Relaxed point defects in InZn3Co12N3 (R3m)

Each is one defect in a periodic cell, named by the atoms that it adds and removes. Nearby atoms may have rearranged, and its site needn't be the most stable one. Unless it was free, the lattice is the bulk crystal's, which may come from another functional.

One interstitial H atom (Co36HIn3N9Zn9, net moment 45.8 μB), relaxed in r2SCAN with the lattice free:
58
Lattice="-7.897 -4.558 -0.0013 0 -9.1159 -0.0027 0 -3.0361 8.6138" pbc="T T T"
Co -6.605 -9.884 1.047
Co -3.945 -9.879 1.047
Co -1.338 -9.892 1.046
Co -5.269 -7.571 1.047
Co -0.001 -7.59 1.045
Co -6.561 -5.334 1.047
Co -3.954 -5.321 1.048
Co -1.294 -5.326 1.048
Co -2.63 -3.014 1.048
Zn -0.001 -3.039 1.001
Zn -5.266 -12.155 1.053
Zn -2.633 -7.598 1.055
N -2.656 -10.623 2.15
N -5.243 -6.065 2.152
N -0.001 -6.102 2.15
H -0.001 -3.037 2.984
In -5.279 -9.107 3.219
In -0.001 -9.132 3.217
In -2.62 -4.549 3.22
Co -6.53 -11.44 3.262
Co -4.014 -11.416 3.264
Co -2.646 -9.049 3.264
Co -3.885 -6.858 3.266
Co -1.369 -6.882 3.263
Co -6.53 -6.807 3.289
Co -0.001 -4.617 3.286
Co -5.253 -4.491 3.265
Co -1.369 -2.249 3.291
Co -6.615 -14.416 5.389
Zn -5.265 -12.155 5.388
Co -2.63 -12.19 5.391
Co -6.549 -9.852 5.387
Co -3.99 -9.851 5.38
Co -1.284 -9.858 5.39
Co -5.269 -7.632 5.392
Zn -2.634 -7.597 5.389
Co -0.001 -7.643 5.376
Co -3.908 -5.293 5.381
Co -1.349 -5.295 5.388
Zn -0.001 -3.037 5.391
N -0.001 -6.086 6.445
N -2.641 -10.63 6.454
N -5.257 -6.072 6.456
Co -5.265 -13.672 7.527
Co -6.578 -11.395 7.515
Co -3.95 -11.395 7.527
Co -1.313 -11.396 7.517
Zn -5.263 -9.115 7.535
Co -2.633 -9.114 7.528
Zn -0.001 -9.113 7.535
Co -6.586 -6.838 7.518
Co -3.949 -6.837 7.528
Co -1.32 -6.837 7.516
Zn -2.636 -4.557 7.536
Co -0.001 -4.551 7.508
N -5.272 -12.149 8.594
N -2.626 -7.591 8.595
N -0.001 -3.045 8.6
